Relaxed point defects in Cu2InGaTe2Se2 (C2)

Each is one defect in a periodic cell, named by the atoms that it adds and removes. Nearby atoms may have rearranged, and its site needn't be the most stable one. Unless it was free, the lattice is the bulk crystal's, which may come from another functional.

One interstitial Ca atom (CaCu12Ga6In6Se12Te12, charge +2), loosely relaxed in r2SCAN+rVV10:
49
Lattice="4.1806 -5.8718 8.353 4.1806 5.8718 8.353 -8.3229 0 8.346" pbc="T T T"
In 0.008 0.094 4.152
Ga 2.136 -2.747 6.264
Se 0.112 -1.349 6.344
Cu 2.04 3.18 6.286
Cu -0.004 0.019 8.3
Te 1.946 1.653 8.316
Cu 4.197 -5.838 8.392
Te 2.268 -4.211 8.415
In 4.121 -0.033 8.38
In -4.146 0.059 8.406
Te -1.91 1.674 8.429
Se 0.024 -1.565 10.1
Se 4.188 4.506 10.331
Ga 2.132 3.169 10.422
Ga -2.119 -2.754 10.518
Cu 2.147 -2.72 10.466
Cu -2.036 3.201 10.465
Se -4.144 -1.395 10.592
Se 4.207 -1.437 10.588
Se 0.05 4.457 10.595
In 0.045 -0.147 12.166
Te 1.92 -4.213 12.505
Cu 4.217 -0.055 12.538
Te -2.228 1.645 12.47
Te 2.297 1.615 12.537
Te 6.081 1.679 12.476
Te -1.89 -4.224 12.642
Cu -4.15 -0.023 12.555
Te -6.055 1.655 12.612
Cu 0.02 5.828 12.554
Se -4.124 -1.412 14.507
Se 4.182 -1.417 14.5
Se -0.008 4.468 14.547
Ga 2.115 -2.732 14.637
Cu -2.038 -2.626 14.632
Ca 0.038 1.59 14.605
Se 0.039 -1.343 14.687
Cu 2.344 3.193 14.668
Ga -2.329 3.276 14.667
Se -4.304 4.582 14.752
Te -2.195 -4.19 16.639
In 4.303 -0.05 16.715
Te 2.049 1.597 16.763
Cu -0.006 -0.056 16.863
Te -2.004 1.694 16.857
Se 0.04 -1.45 18.749
Ga -2.048 -2.773 18.816
Cu -2.062 3.274 18.86
In 0.01 0.109 20.856

One interstitial Ca atom (CaCu12Ga6In6Se12Te12), loosely relaxed in r2SCAN+rVV10:
49
Lattice="4.1806 -5.8718 8.353 4.1806 5.8718 8.353 -8.3229 0 8.346" pbc="T T T"
In -0.076 0.058 4.173
Ga 2.251 -1.608 4.533
Cu 2.041 3.157 6.267
Se -0.41 -1.336 6.369
Ca 1.973 -1.855 7.703
Cu -0.196 0.02 8.349
Te 1.899 1.567 8.28
In -4.18 -0.017 8.384
Te -2.023 1.708 8.539
Te 2.333 -4.589 8.654
Se 0.012 -1.449 10.294
Ga -2.045 -2.832 10.444
Se 4.125 -1.422 10.448
Se 4.169 4.272 10.422
Cu 2.042 -2.806 10.492
Ga 2.023 3.05 10.468
Se -4.087 -1.46 10.605
Cu -2.136 3.227 10.567
Se -0.031 4.392 10.612
Cu 4.125 -0.144 12.457
In 0.01 -0.03 12.54
Te -2.197 1.644 12.538
Te -6.1 1.716 12.522
Cu -0.017 5.817 12.529
Te -1.944 -4.271 12.605
Te 1.872 -4.212 12.564
Cu -4.123 0.013 12.569
Te 2.238 1.564 12.593
Te 6.045 1.49 12.888
Se 4.149 -1.461 14.508
Se -0.085 4.464 14.513
Cu -1.945 -2.74 14.642
Se -3.878 -1.319 14.629
Cu 1.865 3.112 14.589
Ga 2.103 -2.775 14.698
Ga -2.104 3.117 14.685
Se 0.061 -1.419 14.766
Se -4.168 4.383 14.774
Te -2.231 -4.282 16.647
Te 2.003 1.602 16.637
In 4.211 -0.067 16.742
Cu 0.075 -0.045 16.722
In -3.942 0.255 16.734
Cu -3.994 5.622 16.805
Te -1.727 1.756 16.888
Ga -2.079 -2.713 18.733
Se -0.006 -1.394 18.694
Cu -2.09 2.957 19.107
In -0.032 0.005 20.923

One interstitial Ca atom (CaCu12Ga6In6Se12Te12, charge +1, atomic moments summing to 0.7 μB), loosely relaxed in r2SCAN+rVV10:
49
Lattice="4.1806 -5.8718 8.353 4.1806 5.8718 8.353 -8.3229 0 8.346" pbc="T T T"
In -0.007 0.105 4.13
Ga 2.129 -2.707 6.26
Se 0.078 -1.348 6.304
Cu 2.026 3.194 6.273
Cu 0.02 0.06 8.229
Te 1.963 1.681 8.316
Te 2.296 -4.194 8.406
In -4.134 0.039 8.391
In 4.15 -0.008 8.387
Te -1.897 1.655 8.475
Se 0.009 -1.654 9.877
Se 4.2 4.515 10.319
Ga 2.134 3.195 10.434
Ga -2.109 -2.749 10.467
Cu 2.132 -2.704 10.478
Cu -2.034 3.243 10.464
Se -4.134 -1.383 10.601
Se 4.204 -1.42 10.597
Se 0.054 4.495 10.581
In 0.086 -0.373 12.108
Te 1.915 -4.173 12.538
Cu 4.207 -0.029 12.549
Te -2.226 1.708 12.474
Te 2.318 1.671 12.516
Te 6.096 1.688 12.489
Te -1.874 -4.199 12.622
Cu -4.12 0.008 12.557
Te -6.06 1.65 12.614
Cu 0.032 5.834 12.572
Se -4.11 -1.396 14.512
Se 4.162 -1.405 14.513
Ca 0.025 1.418 14.487
Se -0.008 4.434 14.542
Ga -2.324 3.267 14.614
Cu -2.054 -2.666 14.656
Ga 2.087 -2.727 14.717
Cu 2.295 3.171 14.66
Se -4.307 4.582 14.783
Se 0.021 -1.436 14.925
Cu -4.118 -5.831 16.739
Te -2.188 -4.21 16.675
In 4.293 -0.001 16.708
Te 2 1.576 16.732
Te -1.991 1.719 16.832
Cu -0.027 -0.036 16.937
Ga -2.048 -2.76 18.837
Se 0.028 -1.434 18.811
Cu -2.052 3.275 18.863
In 0.019 0.116 20.912
